Relaxed surfaces of SZr4Si8Se3Nb4Sb4 (P4mm)

Miller indices refer to the conventional cell with roughly a = 3.6 Å, c = 33.2 Å. A slab's termination, or an adsorbate's site, needn't be the most stable one. Unless it was free, the lattice is the bulk crystal's, which may come from another functional.

A (102) slab (12 Nb, 3 S, 12 Sb, 9 Se, 24 Si and 12 Zr atoms), relaxed in r2SCAN with the first 28 atoms held:
72
Lattice="3.6302 0 0 0 34.0948 0 0 0 25.6554" pbc="T T F"
Si 1.815 0.612 11.03
Si 0 26.263 11.047
Si 0 9.346 11.075
Si 1.815 17.806 11.062
Nb 1.815 11.284 11.498
Zr 1.815 28.36 11.504
Se 0 3.726 11.708
Sb 0 20.9 11.736
Sb 1.815 14.325 12.161
S 1.815 31.337 12.153
Zr 0 6.87 12.393
Nb 0 23.94 12.398
Si 0 0.226 12.803
Si 1.815 8.959 12.849
Si 0 17.419 12.835
Si 1.815 25.876 12.82
Zr 1.815 2.329 13.262
Nb 1.815 19.343 13.254
Sb 0 12.072 13.527
Se 0 28.947 13.49
Se 1.815 5.471 13.946
Sb 1.815 22.379 13.916
Zr 0 31.813 14.114
Nb 0 15.109 14.189
Si 0 8.573 14.622
Si 1.815 17.033 14.608
Si 0 25.49 14.594
Si 1.815 33.934 14.577
Si 0 27.159 7.605
Si 0 10.002 7.69
Se 0 4.672 8.089
Nb 1.815 11.853 8.102
Sb 0 21.844 8.054
Zr 1.815 29.227 8.226
Sb 1.815 14.963 8.454
S 1.815 31.903 8.61
Nb 0 24.806 8.876
Zr 0 7.444 8.961
Si 1.815 26.689 9.228
Si 1.815 9.626 9.309
Si 0 1.055 9.403
Si 0 18.244 9.389
Zr 1.815 3.279 9.668
Nb 1.815 20.149 9.736
Sb 0 12.918 9.907
Se 0 29.73 10.072
Sb 1.815 23.14 10.248
Se 1.815 6.178 10.479
Zr 0 32.532 10.462
Nb 0 15.863 10.587
Nb 1.815 10.503 15.096
Se 0 2.972 15.206
Zr 1.815 27.683 15.213
Sb 0 20.198 15.373
S 1.815 30.591 15.578
Sb 1.815 13.449 15.759
Nb 0 23.153 15.901
Zr 0 5.902 16.003
Si 1.815 25.072 16.246
Si 1.815 8.121 16.288
Si 0 16.675 16.363
Si 0 33.605 16.399
Zr 1.815 1.659 16.719
Nb 1.815 18.576 16.747
Sb 0 11.391 17.241
Se 0 28.278 17.224
Zr 0 31.067 17.309
Se 1.815 4.512 17.568
Nb 0 14.429 17.609
Sb 1.815 21.467 17.576
Si 1.815 16.246 17.963
Si 1.815 33.171 18.017
